Relaxed structures: Au(001) on TaN-ended Ta2N(−12−11) (ε-Fe2N structure)

The metal film is strained to fit the substrate, and the learned potential PET-MAD placed it. DFT then relaxed the substrate's upper half and the film's two nearest planes, with the rest of the film rigid.

The substrate's slab alone (24 N and 48 Ta atoms), relaxed in r2SCAN+rVV10:
72
Lattice="5.7922 7.0747 0 -8.6411 7.0747 0 0 0 27.6437" pbc="T T F"
N -0.527 0.43 5.5
N -1.951 7.505 5.5
N -0.261 4.167 6.297
Ta -7.742 6.339 6.347
Ta -0.525 6.339 6.347
N -5.561 6.509 6.298
N 1.656 6.509 6.298
N -1.685 11.241 6.297
Ta -2.348 4.039 6.504
Ta -5.846 8.58 6.499
Ta 1.37 8.58 6.499
Ta -3.772 11.113 6.504
Ta -0.062 2.023 6.606
Ta -3.421 6.739 6.606
Ta 3.796 6.739 6.606
Ta -1.487 9.098 6.606
Ta -5.412 4.431 6.736
Ta 1.805 4.431 6.736
N -5.324 10.266 7.622
N 1.892 10.266 7.622
Ta -2.381 1.95 8.574
Ta -0.414 4.303 8.619
Ta -5.725 6.631 8.619
Ta 1.492 6.631 8.619
Ta -3.805 9.024 8.574
Ta -1.838 11.378 8.619
N -0.253 2.177 8.788
N -3.608 6.893 8.788
N 3.608 6.893 8.788
N -1.678 9.251 8.788
Ta -0.047 0.038 8.975
Ta 1.884 2.397 8.974
Ta -3.403 4.754 8.974
Ta 3.814 4.754 8.974
Ta -1.471 7.113 8.975
Ta 0.46 9.472 8.974
N -7.213 5.905 9.959
N 0.004 5.905 9.959
Ta -0.452 2.338 10.933
Ta -5.747 4.704 10.924
Ta 1.47 4.704 10.924
Ta -3.807 7.055 10.933
Ta 3.41 7.055 10.933
Ta -1.876 9.412 10.933
N 1.69 2.588 11.161
N -3.629 4.906 11.161
N 3.587 4.906 11.161
N 0.265 9.663 11.161
Ta -3.387 2.772 11.309
Ta -1.484 5.171 11.288
Ta -6.787 7.508 11.289
Ta 0.429 7.508 11.289
Ta -4.811 9.847 11.309
Ta -2.909 12.245 11.288
N -3.304 8.611 12.316
N 3.912 8.611 12.316
Ta -1.786 7.37 13.18
Ta 5.431 7.369 13.18
Ta 1.486 2.688 13.253
Ta -3.767 5.086 13.253
Ta 3.45 5.086 13.253
Ta 0.062 9.762 13.253
Ta -1.372 3.214 13.462
Ta -6.682 5.47 13.458
Ta 0.535 5.47 13.458
Ta -4.846 7.783 13.466
Ta 2.37 7.783 13.465
Ta -2.796 10.288 13.462
N -1.635 5.28 13.637
N -6.924 7.634 13.636
N 0.293 7.634 13.636
N -3.059 12.355 13.637

The strained film alone (48 Au atoms), relaxed in r2SCAN+rVV10:
48
Lattice="5.7922 7.0747 0 -8.6411 7.0747 0 0 0 27.6437" pbc="T T F"
Au -0.272 0.728 15.826
Au -2.432 2.496 15.826
Au 1.659 3.086 15.826
Au -4.593 4.265 15.826
Au -0.502 4.855 15.826
Au 3.589 5.444 15.826
Au -6.753 6.034 15.826
Au -2.662 6.623 15.826
Au 1.429 7.213 15.826
Au -4.822 8.392 15.826
Au -0.731 8.982 15.826
Au -2.891 10.75 15.826
Au -0.385 2.793 17.822
Au -2.546 4.561 17.822
Au 1.545 5.151 17.822
Au -4.706 6.33 17.822
Au -0.615 6.92 17.822
Au 3.476 7.509 17.822
Au -6.866 8.099 17.822
Au -2.775 8.688 17.822
Au 1.316 9.278 17.822
Au -4.935 10.457 17.822
Au -0.844 11.047 17.822
Au -3.005 12.815 17.822
Au -0.266 0.734 19.832
Au -2.427 2.502 19.832
Au 1.664 3.092 19.832
Au -4.587 4.271 19.832
Au -0.496 4.861 19.832
Au 3.595 5.45 19.832
Au -6.747 6.04 19.832
Au -2.656 6.629 19.832
Au 1.435 7.219 19.832
Au -4.816 8.398 19.832
Au -0.726 8.987 19.832
Au -2.886 10.756 19.832
Au -0.381 2.797 21.882
Au -2.541 4.566 21.882
Au 1.55 5.155 21.882
Au -4.702 6.334 21.882
Au -0.611 6.924 21.882
Au 3.48 7.514 21.882
Au -6.862 8.103 21.882
Au -2.771 8.693 21.882
Au 1.32 9.282 21.882
Au -4.931 10.461 21.882
Au -0.84 11.051 21.882
Au -3.001 12.82 21.882
